Relaxed point defects in Zr5CN4 (R-3m)

Each is one defect in a periodic cell, named by the atoms that it adds and removes. Nearby atoms may have rearranged, and its site needn't be the most stable one. Unless it was free, the lattice is the bulk crystal's, which may come from another functional.

One Zr vacancy (C9N36Zr44), relaxed in r2SCAN:
89
Lattice="4.8985 8.4844 0 -9.797 0 0 -1.6328 0.9427 13.2856" pbc="T T T"
Zr -3.207 0.001 0.003
Zr -4.9 2.829 0.025
Zr -1.604 2.777 0.003
Zr 1.604 2.777 0
Zr 3.295 5.707 0
N -4.899 0.937 1.322
N -6.537 3.774 1.319
N -3.261 3.774 1.322
N 0 3.773 1.319
N -1.632 6.599 1.324
N 1.631 6.598 1.319
N -8.098 0.981 1.377
N -1.7 0.981 1.378
N -4.899 6.523 1.377
Zr -0.002 1.845 2.561
Zr -1.64 4.708 2.615
Zr 1.641 4.709 2.618
Zr -3.305 7.564 2.559
Zr 0.001 7.551 2.615
Zr 3.299 7.564 2.561
Zr -6.503 1.903 2.664
Zr -3.294 1.902 2.664
Zr -4.9 4.681 2.664
N -8.175 2.822 3.916
N -1.625 2.825 3.915
N -6.532 5.668 3.916
N -3.262 5.668 3.911
N -0.003 5.658 3.908
N -4.898 8.484 3.909
N -1.642 8.475 3.911
N 1.639 8.479 3.915
N -4.896 2.827 3.975
Zr -8.167 0.945 5.311
Zr -1.63 0.941 5.315
Zr -4.899 0.95 5.332
Zr -6.528 3.769 5.326
Zr -3.272 3.768 5.332
Zr 0.002 3.771 5.316
Zr -4.902 6.6 5.311
Zr -1.632 6.599 5.305
Zr 1.634 6.598 5.316
C -0.002 1.881 6.643
C -1.63 4.711 6.634
C 1.633 4.714 6.643
C -3.271 7.545 6.629
C 0.003 7.54 6.634
C 3.268 7.546 6.643
C -6.535 1.887 6.651
C -3.26 1.882 6.657
C -4.901 4.716 6.651
Zr -8.165 2.83 7.969
Zr -4.899 2.828 7.981
Zr -1.63 2.827 7.974
Zr -6.533 5.656 7.969
Zr -3.259 5.659 7.953
Zr -0.003 5.658 7.96
Zr -4.901 8.486 7.97
Zr -1.632 8.477 7.953
Zr 1.635 8.482 7.974
N -1.635 6.6 9.31
N -8.171 0.948 9.371
N -1.633 0.943 9.376
N -4.89 0.952 9.374
N -6.529 3.769 9.377
N -3.269 3.759 9.374
N 0 3.759 9.37
N -4.906 6.602 9.371
N 1.643 6.605 9.37
Zr -1.631 4.747 10.621
Zr -3.237 7.525 10.622
Zr -0.028 7.524 10.621
Zr -9.831 1.864 10.725
Zr -6.532 1.876 10.671
Zr -3.227 1.863 10.726
Zr -8.173 4.718 10.667
Zr -4.891 4.719 10.671
Zr -6.529 7.582 10.725
N -1.633 2.905 11.909
N -4.831 8.446 11.907
N 1.567 8.446 11.909
N -8.162 2.829 11.966
N -4.899 2.828 11.962
N -6.531 5.654 11.966
N -3.27 5.653 11.964
N 0.006 5.653 11.967
N -1.632 8.49 11.964
Zr -8.223 0.942 13.283
Zr -1.631 6.598 13.26
Zr -4.927 6.651 13.283

One N vacancy (C9N35Zr45), relaxed in r2SCAN:
89
Lattice="4.8985 8.4844 0 -9.797 0 0 -1.6328 0.9427 13.2856" pbc="T T T"
Zr -8.168 2.819 0.001
Zr -4.898 2.828 0
Zr -6.525 5.664 0.001
Zr -4.9 8.485 0.033
N -8.151 0.948 1.317
N -4.9 0.946 1.331
N -1.647 0.951 1.321
N -6.525 3.767 1.332
N -3.269 3.77 1.331
N -0.001 3.782 1.328
N -4.897 6.585 1.317
N -1.626 6.595 1.326
N 1.622 6.595 1.328
Zr -6.552 1.876 2.633
Zr -3.247 1.875 2.634
Zr 0.002 1.928 2.594
Zr -4.901 4.736 2.633
Zr -1.645 4.704 2.638
Zr 1.646 4.706 2.635
Zr -3.231 7.522 2.594
Zr 3.23 7.518 2.594
Zr 0.002 7.557 2.638
N -8.158 2.836 3.932
N -4.897 2.827 3.913
N -1.637 2.833 3.931
N -6.535 5.647 3.932
N -3.262 5.649 3.93
N 0 5.656 3.918
N -1.625 8.485 3.93
N 1.626 8.486 3.931
Zr -4.9 0.931 5.312
Zr -8.11 0.976 5.342
Zr -1.687 0.974 5.341
Zr -6.542 3.777 5.311
Zr -3.256 3.778 5.312
Zr 0.002 3.752 5.316
Zr -4.9 6.536 5.342
Zr -1.65 6.609 5.316
Zr 1.65 6.607 5.316
C -6.533 1.884 6.642
C -3.261 1.883 6.645
C 0 1.886 6.642
C -4.898 4.716 6.642
C -1.632 4.714 6.644
C 1.63 4.715 6.643
C -3.265 7.541 6.64
C 0 7.54 6.644
C 3.265 7.542 6.642
Zr -4.897 8.484 7.94
Zr -8.17 2.83 7.97
Zr -4.899 2.828 7.955
Zr -1.623 2.829 7.973
Zr -6.536 5.661 7.97
Zr -3.259 5.665 7.975
Zr -0.002 5.657 7.958
Zr -1.637 8.475 7.975
Zr 1.637 8.476 7.973
N -1.629 6.597 9.348
N -8.167 0.947 9.361
N -4.896 0.95 9.363
N -1.634 0.943 9.361
N -6.527 3.769 9.37
N -3.271 3.766 9.363
N 0.001 3.771 9.362
N -4.904 6.599 9.361
N 1.633 6.598 9.362
Zr -9.795 1.882 10.666
Zr -6.53 1.881 10.664
Zr -3.269 1.887 10.673
Zr -8.169 4.716 10.655
Zr -4.894 4.715 10.664
Zr -1.634 4.721 10.658
Zr -6.528 7.542 10.666
Zr -3.26 7.538 10.658
Zr -0.007 7.539 10.658
N -8.161 2.833 11.954
N -4.902 2.83 11.958
N -1.63 2.821 11.951
N -6.534 5.651 11.954
N -3.268 5.653 11.964
N 0.004 5.654 11.961
N -4.906 8.489 11.958
N -1.632 8.488 11.964
N 1.64 8.486 11.951
Zr -8.172 0.945 13.282
Zr -4.891 0.943 13.279
Zr -3.262 3.764 13.279
Zr -4.904 6.605 13.282
Zr -1.635 6.6 13.278
